Relaxed surfaces of Bi4GeTe7 (P-3m1)

Miller indices refer to the conventional cell with roughly a = 4.3 Å, c = 24.3 Å. A slab's termination, or an adsorbate's site, needn't be the most stable one. Unless it was free, the lattice is the bulk crystal's, which may come from another functional.

A (0001) slab (4 Bi, 1 Ge and 7 Te atoms), relaxed in r2SCAN+D4 with the first 6 atoms held:
12
Lattice="4.3667 0 0 -2.1834 3.7817 0 0 0 36.0031" pbc="T T F"
Bi 2.183 1.261 13.072
Te 0 2.521 14.796
Te 0 0 17.864
Bi 2.183 1.261 19.588
Te 0 2.521 21.672
Ge 0 0 23.318
Te 2.183 1.261 7.234
Bi 0 2.521 8.954
Te 0 0 11.018
Te 2.183 1.261 24.965
Bi 0 2.521 27.052
Te 0 0 28.771

A (0001) slab (8 Bi, 2 Ge and 14 Te atoms), relaxed in r2SCAN+D4:
24
Lattice="4.3667 0 0 0 7.5634 0 0 0 39.0702" pbc="T T F"
Ge 0 7.431 7.59
Te 2.183 1.206 8.815
Te 0 5.06 8.836
Bi 2.183 6.222 10.782
Bi 0 2.427 11.122
Te 0 7.486 12.631
Te 2.183 3.783 12.683
Te 2.183 1.254 15.747
Te 0 5.042 15.759
Bi 0 2.513 17.472
Bi 2.183 6.306 17.484
Te 0 0 19.538
Te 2.183 3.781 19.532
Bi 2.183 1.268 21.598
Bi 0 5.039 21.586
Te 0 2.528 23.323
Te 2.183 6.303 23.311
Te 2.183 3.859 26.439
Te 0 7.562 26.388
Bi 2.183 1.355 27.948
Bi 0 5.123 28.288
Te 2.183 6.285 30.234
Te 0 2.576 30.255
Ge 2.183 3.914 31.48

A (10-14) slab (16 Bi, 4 Ge and 28 Te atoms), relaxed in r2SCAN+D4 with the first 24 atoms held:
48
Lattice="4.3667 0 0 0 28.8874 0 0 0 24.856" pbc="T T F"
Te 2.183 2.667 10.452
Bi 0 0.537 10.622
Te 2.183 26.989 10.605
Te 0 15.026 10.65
Bi 2.183 8.069 10.813
Te 0 10.483 10.817
Bi 2.183 12.897 10.821
Ge 0 24.927 10.817
Te 0 5.94 10.984
Bi 0 20.429 11.012
Te 2.183 22.865 11.029
Te 2.183 18.299 11.183
Te 0 0.687 13.674
Te 0 25.009 13.827
Bi 2.183 27.444 13.844
Te 2.183 13.046 13.872
Bi 0 6.089 14.035
Te 2.183 8.503 14.039
Bi 0 10.917 14.043
Ge 2.183 22.947 14.039
Te 2.183 3.96 14.206
Bi 2.183 18.449 14.234
Te 0 20.884 14.251
Te 0 16.319 14.404
Te 0 4.755 7.264
Te 2.183 17.147 7.422
Te 0 0.063 7.466
Bi 2.183 2.806 7.489
Te 2.183 12.539 7.602
Bi 0 15.198 7.673
Ge 2.183 27.153 7.824
Te 2.183 8.061 7.876
Bi 0 10.346 7.868
Te 0 20.349 8.04
Te 0 24.821 8.007
Bi 2.183 22.561 8.09
Te 2.183 23.052 16.849
Bi 0 25.313 16.766
Te 2.183 27.525 16.816
Bi 2.183 8.64 16.988
Te 0 10.925 16.98
Ge 0 20.721 17.032
Bi 2.183 3.788 17.183
Te 0 6.447 17.254
Te 0 1.839 17.434
Bi 0 16.18 17.367
Te 2.183 18.923 17.39
Te 2.183 14.231 17.592

A (10-13) slab (24 Bi, 6 Ge and 42 Te atoms), relaxed in r2SCAN+D4 with the first 26 atoms held:
72
Lattice="8.7334 0 0 2.1834 27.0993 0 0 0 24.763" pbc="T T F"
Ge 4.367 25.516 10.664
Ge 8.733 25.516 10.664
Te 2.183 23.494 11.12
Te 6.55 23.494 11.12
Bi 4.367 21.073 11.392
Bi 8.733 21.073 11.392
Te 4.367 15.666 11.676
Te 8.733 15.666 11.676
Te 2.183 18.979 11.815
Te 6.55 18.979 11.815
Bi 2.183 13.572 12.098
Bi 6.55 13.572 12.098
Te 4.367 11.175 12.381
Te 8.733 11.175 12.381
Bi 2.183 8.778 12.665
Bi 6.55 8.778 12.665
Te 2.183 3.371 12.948
Te 6.55 3.371 12.948
Te 4.367 6.684 13.087
Te 8.733 6.684 13.087
Bi 4.367 1.276 13.371
Bi 8.733 1.276 13.371
Te 4.367 25.955 13.643
Te 8.733 25.955 13.643
Ge 2.183 23.933 14.099
Ge 6.55 23.933 14.099
Ge 2.176 26.86 7.675
Te 8.765 25.194 7.849
Te 4.338 25.165 7.854
Te 2.183 17.378 8.21
Te 6.545 17.377 8.22
Bi 2.21 22.885 8.23
Te 4.352 20.656 8.25
Bi 6.547 22.609 8.265
Te 8.757 20.593 8.405
Bi 4.366 15.46 8.722
Bi 8.728 15.465 8.722
Te 2.182 12.818 9.014
Te 6.549 12.819 9.014
Te 4.37 5.008 9.445
Te 8.733 4.981 9.43
Bi 4.365 10.589 9.375
Bi 8.733 10.589 9.376
Te 2.182 8.419 9.651
Te 6.55 8.42 9.651
Bi 2.198 3.111 9.982
Bi 6.538 3.112 9.978
Te 8.744 0.386 10.34
Te 4.362 0.358 10.436
Te 4.372 21.992 14.327
Te 8.723 21.964 14.423
Bi 2.196 19.237 14.785
Bi 6.535 19.239 14.781
Te 2.184 13.93 15.112
Te 6.551 13.93 15.112
Te 4.363 17.341 15.318
Te 8.734 17.368 15.333
Bi 4.368 11.761 15.388
Bi 8.734 11.761 15.387
Te 2.185 9.531 15.749
Te 6.552 9.532 15.749
Bi 4.367 6.89 16.041
Bi 8.738 6.884 16.04
Te 8.71 1.757 16.358
Te 4.382 1.694 16.513
Te 2.189 4.972 16.543
Bi 8.706 26.564 16.533
Bi 4.37 26.84 16.498
Te 6.551 4.972 16.553
Te 2.152 24.255 16.914
Te 6.579 24.284 16.909
Ge 8.741 22.589 17.088

A (10-11) slab (24 Bi, 6 Ge and 42 Te atoms), relaxed in r2SCAN+D4 with the first 30 atoms held:
72
Lattice="8.7334 0 0 2.1834 24.899 0 0 0 25.7702" pbc="T T F"
Te 4.367 15.136 10.968
Te 8.733 15.136 10.968
Ge 2.183 23.75 11.016
Ge 6.55 23.75 11.016
Te 2.183 7.466 11.065
Te 6.55 7.466 11.065
Te 4.367 4.243 11.845
Te 8.733 4.243 11.845
Bi 2.183 13.24 11.952
Bi 6.55 13.24 11.952
Te 4.367 21.932 12.012
Te 8.733 21.932 12.012
Bi 2.183 2.347 12.829
Bi 6.55 2.347 12.829
Te 4.367 11.014 12.885
Te 8.733 11.014 12.885
Bi 2.183 19.681 12.942
Bi 6.55 19.681 12.942
Te 4.367 0.095 13.758
Te 8.733 0.095 13.758
Bi 2.183 8.788 13.818
Bi 6.55 8.788 13.818
Te 4.367 17.784 13.926
Te 8.733 17.784 13.926
Te 2.183 14.561 14.706
Te 6.55 14.561 14.706
Te 4.367 6.891 14.802
Te 8.733 6.891 14.802
Ge 4.367 23.176 14.754
Ge 8.733 23.176 14.754
Te 2.18 15.701 7.131
Te 6.548 15.759 7.182
Ge 8.725 24.19 7.756
Te 6.549 4.82 8.044
Te 2.188 4.866 8.058
Bi 4.369 14.066 8.196
Bi 8.726 14.067 8.193
Te 2.157 22.613 8.418
Te 6.58 22.646 8.411
Bi 4.35 3.177 9.07
Bi 8.753 3.179 9.074
Te 2.182 11.571 9.236
Te 6.55 11.566 9.234
Bi 8.763 20.542 9.402
Bi 4.359 20.282 9.515
Te 6.56 0.645 10.131
Te 2.171 18.406 10.063
Te 2.178 0.645 10.248
Bi 4.365 9.526 10.196
Bi 8.733 9.519 10.198
Te 6.57 18.388 10.229
Te 6.53 3.64 15.541
Te 2.189 21.382 15.522
Bi 4.367 12.509 15.572
Bi 8.735 12.502 15.574
Te 6.54 21.382 15.639
Te 2.195 3.622 15.707
Bi 8.742 1.745 16.255
Bi 4.337 1.485 16.368
Te 2.184 10.456 16.534
Te 6.55 10.461 16.536
Bi 4.347 18.849 16.696
Bi 8.751 18.85 16.7
Te 4.393 24.313 17.352
Te 8.703 24.28 17.359
Bi 4.374 7.96 17.577
Bi 8.731 7.961 17.574
Te 2.179 17.161 17.712
Te 6.552 17.207 17.726
Ge 6.558 22.736 18.014
Te 2.186 6.326 18.639
Te 6.552 6.268 18.588
